Relaxed structures from a DFT study of the aqueous equilibrium [Ba(HO2)(H2O)8]⁺ ⇌ [Ba(HO2)(OH)(H2O)5] + 2 H2O + H⁺; ligand, in any protonation state: peroxide

They can include metastable forms and fragments. Learned potentials proposed many of the starting structures.

A dissolved species (1 Ba, 17 H and 10 O atoms, charge +1, singlet), relaxed in B3LYP-D4 in a continuum of water:
28
pbc="F F F"
Ba 0.274 -0.013 0.127
O -0.519 -2.07 -1.63
O -1.56 -1.462 -2.469
O 2.862 0.717 -0.8
O -0.097 2.8 0.402
O -1.167 0.906 2.411
O -1.238 -2.495 0.832
O 2.179 0.812 2.109
O 1.995 -2.182 0.682
O 0.015 0.787 -2.616
O -2.541 0.174 -0.496
H -1.849 -2.185 -3.049
H 3.282 1.07 0.001
H 3.033 1.378 -1.489
H -0.52 3.38 -0.25
H -0.695 2.8 1.168
H -2.112 0.706 2.502
H -0.813 0.845 3.311
H -1.126 -2.472 -0.172
H -2.186 -2.378 0.991
H 2.518 0.208 2.787
H 2.098 1.667 2.559
H 2.897 -2.198 0.325
H 1.681 -3.096 0.603
H -0.428 1.615 -2.854
H -0.613 0.076 -2.872
H -2.492 -0.409 -1.286
H -2.88 1.019 -0.828

A dissolved species (1 Ba, 15 H and 9 O atoms, charge +1, singlet), relaxed in B3LYP-D4 in a continuum of water:
25
pbc="F F F"
Ba 0.028 -0.175 0.078
O -2.271 0.171 -1.309
O -2.261 1.57 -1.783
O -1.105 -2.729 -0.279
O 2.371 1.32 0.531
O -1.306 -0.232 2.559
O 1.396 -1.808 1.969
O 0.393 1.321 -2.357
O -1.19 2.387 0.585
O 1.937 -1.743 -1.322
H -3.102 1.665 -2.26
H -2.032 -2.876 -0.523
H -0.862 -3.499 0.258
H 2.52 2.229 0.227
H 2.933 1.225 1.315
H -2.071 0.332 2.75
H -1.451 -1.035 3.083
H 1.47 -1.588 2.91
H 2.241 -2.229 1.745
H -0.548 1.605 -2.409
H 0.909 2.139 -2.402
H -1.713 2.377 -0.249
H -0.701 3.223 0.57
H 1.661 -2.323 -2.049
H 2.754 -1.327 -1.638

A dissolved species (1 Ba, 13 H and 8 O atoms, charge +1, singlet), relaxed in B3LYP-D4 in a continuum of water:
22
pbc="F F F"
Ba 0.039 0.04 0.266
O 0.984 0.82 2.61
O 0.197 2.02 2.236
O -1.453 1.874 -1.256
O -2.571 0.021 1.336
O 1.82 1.711 -1.145
O 0.429 -1.322 -2.205
O -0.851 -2.605 0.667
O 2.458 -1.418 0.417
H -0.525 2.028 2.886
H -2.405 2.04 -1.173
H -1.166 2.417 -2.006
H -3.057 0.831 1.554
H -3.254 -0.617 1.078
H 2.779 1.606 -1.053
H 1.684 2.668 -1.227
H -0.154 -2.031 -2.518
H 0.718 -0.866 -3.01
H -0.275 -3.377 0.555
H -1.462 -2.853 1.378
H 3.206 -1.164 0.979
H 2.861 -1.822 -0.368

A dissolved species (1 Ba, 15 H and 9 O atoms, charge +1, singlet), relaxed in B3LYP-D4 in a continuum of water:
25
pbc="F F F"
Ba 0.336 -0.247 0.061
O 0.933 -2.87 0.809
O 2.173 -2.135 0.46
O -0.674 -0.241 2.782
O 2.119 1.219 1.706
O -1.576 0.91 -1.821
O 1.949 1.277 -1.683
O 0.178 -1.745 -2.336
O -0.939 2.111 1.24
O -2.411 -1.128 -0.044
H 0.845 -3.52 0.092
H -0.071 -0.222 3.542
H -1.395 -0.832 3.051
H 1.98 2.167 1.859
H 3.082 1.104 1.722
H -1.833 1.838 -1.708
H -1.551 0.776 -2.781
H 1.986 1.105 -2.636
H 2.843 1.569 -1.448
H -0.29 -1.45 -3.133
H 0.93 -2.261 -2.666
H -1.795 2.441 0.928
H -1.143 1.576 2.03
H -2.623 -0.435 -0.698
H -3.054 -1.01 0.672

A dissolved species (1 Ba, 17 H and 10 O atoms, charge +1, singlet), relaxed in B3LYP-D4 in a continuum of water:
28
pbc="F F F"
Ba -0.226 -0.112 -0.105
O 2.614 -1.633 1.169
O 1.222 -2.111 1.049
O -2.844 0.896 -0.644
O 0.107 2.71 -0.016
O -0.81 -2.138 -2.016
O -0.283 1.011 -2.73
O -0.988 0.688 2.588
O -2.094 -2.008 0.891
O 1.734 0.74 2.098
O 2.412 -0.341 -1.219
H 3.092 -2.385 1.557
H -2.985 1.853 -0.718
H -3.6 0.575 -0.128
H 0.282 3.22 -0.821
H 0.602 3.166 0.682
H -0.642 -3.072 -1.818
H -0.533 -2.027 -2.938
H -1.098 1.041 -3.255
H 0.422 0.858 -3.378
H -0.041 0.873 2.754
H -1.443 1.529 2.745
H -2.788 -2.405 0.343
H -2.499 -1.901 1.765
H 2.36 1.471 1.992
H 2.252 -0.084 1.94
H 2.995 0.423 -1.334
H 2.78 -0.836 -0.453

A dissolved species with 12 outer waters (1 Ba, 37 H and 20 O atoms, charge +1, singlet), relaxed in B3LYP-D4 in a continuum of water:
58
pbc="F F F"
Ba -0.216 -0.503 0.293
O 0.665 0.5 2.646
O 0.136 1.691 1.975
O -1.641 1.531 -1.132
O -3.002 -0.939 0.645
O 1.682 0.965 -1.33
O -0.148 -1.731 -2.298
O -0.742 -3.24 0.808
O 2.407 -1.715 0.395
H -0.716 1.888 2.455
H -1.892 1.093 -1.976
H -1.031 2.27 -1.364
H -3.42 -0.055 0.706
H -3.359 -1.333 -0.182
H 2.452 1.319 -0.823
H 1.234 1.766 -1.672
H -0.525 -2.637 -2.235
H 0.799 -1.808 -2.542
H 0.104 -3.717 0.97
H -1.101 -3.618 -0.025
H 2.906 -1.095 0.976
H 2.771 -1.634 -0.509
O -3.716 -2.006 -1.833
H -4.629 -2.129 -2.131
H -3.315 -1.334 -2.436
O 2.594 -1.337 -2.421
H 3.245 -1.297 -3.137
H 2.347 -0.401 -2.219
O -2.262 2.164 3.07
H -2.817 2.119 2.253
H -2.37 3.067 3.404
O 1.813 -4.215 1.304
H 2.156 -3.353 0.961
H 2.152 -4.886 0.693
O 0.307 3.398 -1.575
H 0.314 4.185 -2.138
H 0.75 3.651 -0.721
O 3.208 0.239 2.164
H 2.233 0.406 2.408
H 3.694 0.146 2.996
O 1.572 3.736 0.807
H 2.422 3.293 0.595
H 1.084 3.05 1.318
O 3.694 2.014 0.22
H 3.664 1.384 0.988
H 4.623 2.09 -0.043
O -1.745 -3.903 -1.714
H -2.562 -3.355 -1.81
H -1.936 -4.755 -2.133
O -3.593 1.8 0.709
H -4.373 2.295 0.418
H -2.935 1.845 -0.033
O 0.76 1.159 5.217
H 1.315 1.952 5.26
H 0.732 0.92 4.243
O -2.186 -0.193 -3.219
H -1.363 -0.725 -3.075
H -2.239 -0.023 -4.171

A dissolved species with 12 outer waters (1 Ba, 41 H and 22 O atoms, charge +1, singlet), relaxed in B3LYP-D4 in a continuum of water:
64
pbc="F F F"
Ba 0.053 0.116 0.076
O -0.378 -1.717 -1.987
O -1.57 -1.371 -2.761
O 2.64 0.934 -0.966
O 0.346 2.974 -0.072
O -1.669 1.161 2.153
O -1.016 -2.074 1.664
O 1.68 0.729 2.364
O 1.746 -2.2 0.311
O -0.811 1.252 -2.517
O -2.874 -0.152 -0.594
H -1.36 -1.717 -3.666
H 2.917 1.675 -0.387
H 2.442 1.315 -1.851
H 1.155 3.213 0.419
H -0.406 3.41 0.377
H -2.401 0.52 2.281
H -1.213 1.248 3.019
H -1.023 -2.806 1.002
H -1.953 -1.858 1.854
H 2.214 -0.025 2.721
H 1.12 1.019 3.117
H 2.423 -2.133 -0.403
H 1.178 -2.955 0.067
H -1.577 1.815 -2.273
H -1.194 0.388 -2.796
H -2.737 -0.682 -1.403
H -3.089 0.756 -0.909
O -3.04 2.496 -1.401
H -3.799 2.954 -1.79
H -2.817 2.98 -0.566
O 3.564 -1.581 -1.688
H 2.963 -1.618 -2.468
H 3.446 -0.656 -1.375
O -2.176 3.525 0.968
H -2.638 4.174 1.519
H -2.097 2.697 1.511
O -0.564 -2.221 -5.181
H 0.311 -1.903 -4.854
H -0.79 -1.633 -5.918
O 0.644 -2.842 3.687
H -0.002 -2.549 2.995
H 0.199 -2.688 4.534
O -3.515 -0.898 1.902
H -3.5 -0.688 0.935
H -4.431 -1.107 2.134
O -0.089 1.472 4.405
H -0.165 0.857 5.152
H -0.043 2.355 4.806
O 1.597 -1.358 -3.674
H 0.865 -1.481 -2.985
H 1.687 -0.386 -3.76
O -0.569 -3.757 -0.432
H -0.59 -3.031 -1.146
H -0.925 -4.565 -0.827
O 1.685 1.488 -3.487
H 0.733 1.562 -3.225
H 1.844 2.184 -4.142
O 2.974 -1.45 3.368
H 3.358 -1.29 4.243
H 2.156 -1.984 3.538
O 2.891 2.795 1.106
H 3.619 3.237 1.567
H 2.569 2.074 1.706

A dissolved species (1 Ba, 14 H and 9 O atoms, singlet), relaxed in B3LYP-D4 in a continuum of water:
24
pbc="F F F"
Ba -0.326 0.456 0.222
O 0.13 -0.16 -2.476
O 0.12 -1.628 -2.527
O 2.181 0.927 -1.312
O -1.358 -0.945 2.417
O -2.185 2.282 -0.038
O 0.025 3.416 0.608
O -2.061 -1.562 -0.855
O 1.5 0.742 2.352
O 1.236 -1.982 -0.042
H 0.288 -1.831 -3.462
H 2.902 0.312 -1.111
H 1.55 0.417 -1.914
H -1.96 -1.704 2.366
H -0.877 -1.061 3.251
H -3.021 2.746 -0.173
H -0.925 3.181 0.32
H 0.42 3.884 -0.142
H -1.452 -1.84 -1.573
H -2.25 -2.37 -0.355
H 1.988 1.571 2.473
H 2.148 0.045 2.542
H 0.927 -2.78 0.412
H 0.999 -2.119 -0.985

A dissolved species (1 Ba, 12 H and 8 O atoms, singlet), relaxed in B3LYP-D4 in a continuum of water:
21
pbc="F F F"
Ba -0.447 0.459 0.203
O 0.516 -0.428 -2.263
O 0.681 -1.874 -2.064
O 2.109 1.164 -0.967
O -0.972 -0.469 2.766
O -1.971 2.476 -0.377
O -0.288 3.157 1.453
O -1.751 -1.851 -0.785
O 1.358 -1.777 0.59
H 1.022 -2.19 -2.917
H 1.727 0.464 -1.584
H 2.918 0.78 -0.599
H -1.604 -0.118 3.413
H -0.691 -1.325 3.126
H -2.65 3.054 -0.748
H -1.005 3.127 0.732
H 0.395 3.758 1.121
H -1.008 -2.171 -1.343
H -2.002 -2.605 -0.23
H 2.282 -1.612 0.834
H 1.381 -2.018 -0.362

A dissolved species (1 Ba, 8 H and 6 O atoms, singlet), relaxed in B3LYP-D4 in a continuum of water:
15
pbc="F F F"
Ba 0.25 0.636 -0.234
O 1.398 1.994 1.877
O 2.107 2.239 0.599
O 0.471 -1.825 0.997
O 1.444 -1.676 -1.383
O -1.596 -0.435 1.671
O -1.447 1.393 -2.284
H 1.105 -2.005 1.707
H -2.437 -0.84 1.414
H 1.124 -1.979 -0.467
H -1.325 2.125 -2.908
H 1.019 2.862 2.098
H -0.887 -1.153 1.552
H -2.22 0.907 -2.61
H 0.996 -2.243 -2.029

A dissolved species (1 Ba, 8 H and 6 O atoms, singlet), relaxed in B3LYP-D4 in a continuum of water:
15
pbc="F F F"
Ba -0.114 0.065 0.315
O -0.859 1.779 2.033
O -0.29 0.595 2.793
O -2.567 -1.098 -0.383
O 2.478 0.511 -0.677
O 1.096 -2.315 1.252
O -0.43 2.18 -1.544
H -1.068 2.901 -1.422
H 3.287 0.082 -0.357
H -3.422 -0.815 -0.021
H 1.35 -3.075 0.705
H -0.368 2.065 -2.505
H 0.91 -2.69 2.127
H 2.777 1.337 -1.088
H -2.781 -1.522 -1.228

A dissolved species (1 Ba, 8 H and 6 O atoms, singlet), relaxed in B3LYP-D4 in a continuum of water:
15
pbc="F F F"
Ba -0.531 -0.554 0.894
O -1.756 -0.595 3.129
O -1.692 0.844 2.654
O -2.365 -1.138 -1.133
O 1.477 -0.772 -1.291
O 2.268 -0.559 1.429
O -0.094 1.984 -0.184
H 0.206 2.181 -1.085
H 1.587 -0.056 -1.936
H -3.331 -1.111 -1.053
H 2.507 -0.528 0.483
H -0.54 2.79 0.116
H 2.765 0.162 1.846
H 1.691 -1.58 -1.783
H -2.19 -1.069 -2.084

A dissolved species (1 Ba, 8 H and 6 O atoms, singlet), relaxed in B3LYP-D4 in a continuum of water:
15
pbc="F F F"
Ba -0.509 -0.722 1.035
O -1.17 0.72 3.021
O -2.419 0.509 2.188
O -2.331 -1.169 -1.075
O 1.508 -1.025 -1.081
O 2.253 -0.196 1.593
O -0.126 1.682 -0.337
H 0.283 1.748 -1.213
H 1.827 -1.898 -1.359
H -3.147 -0.65 -1.151
H 2.545 -0.26 0.666
H -0.789 2.39 -0.317
H 2.597 0.653 1.912
H 1.505 -0.496 -1.894
H -2.027 -1.287 -1.989

A dissolved species with 12 outer waters (1 Ba, 38 H and 21 O atoms, singlet), relaxed in B3LYP-D4 in a continuum of water:
60
pbc="F F F"
Ba 0.41 0.851 0.1
O 0.604 0.106 -2.499
O 0.32 -1.326 -2.633
O 3.221 0.519 -2.443
O -0.704 -0.074 2.531
O -1.664 2.644 0.034
O 0.582 3.615 -0.774
O -1.591 -0.979 -0.721
O 2.84 0.665 1.591
O 1.421 -1.865 -0.042
H -0.144 -1.375 -3.506
H 3.56 -0.08 -1.746
H 2.239 0.315 -2.516
H -1.147 -0.918 2.267
H 0.065 -0.347 3.078
H -2.293 2.465 -0.679
H -0.378 3.451 -0.485
H 0.929 4.306 -0.192
H -1.035 -1.361 -1.439
H -1.663 -1.645 0.005
H 3.244 1.569 1.559
H 3.426 0.093 1.045
H 1.165 -2.481 0.686
H 1.036 -2.204 -0.868
O 3.796 3.012 -1.545
H 4.664 3.207 -1.927
H 3.566 2.102 -1.879
O -2.777 1.838 2.258
H -2.095 1.21 2.571
H -2.373 2.202 1.397
O 3.756 3.188 1.181
H 3.817 3.145 0.191
H 4.653 3.393 1.483
O 0.817 -3.228 2.27
H 1.337 -4.014 2.494
H 1.19 -2.498 2.818
O -1.622 1.199 -3.511
H -0.793 0.854 -3.066
H -2.349 1.013 -2.885
O -1.774 -2.39 1.565
H -1.13 -3.026 1.928
H -2.687 -2.588 1.882
O -3.72 0.354 -1.608
H -2.972 -0.22 -1.294
H -4.283 -0.229 -2.139
O 1.739 -0.926 3.532
H 2.249 -0.32 2.939
H 2.138 -0.848 4.411
O 3.98 -1.08 -0.23
H 3.108 -1.549 -0.174
H 4.665 -1.758 -0.134
O -4.647 0.187 1.118
H -4.421 0.254 0.166
H -3.991 0.781 1.565
O -1.15 -1.096 -4.961
H -1.911 -1.695 -4.988
H -1.495 -0.256 -4.568
O -4.436 -2.373 2.066
H -4.532 -1.439 1.739
H -4.757 -2.353 2.98
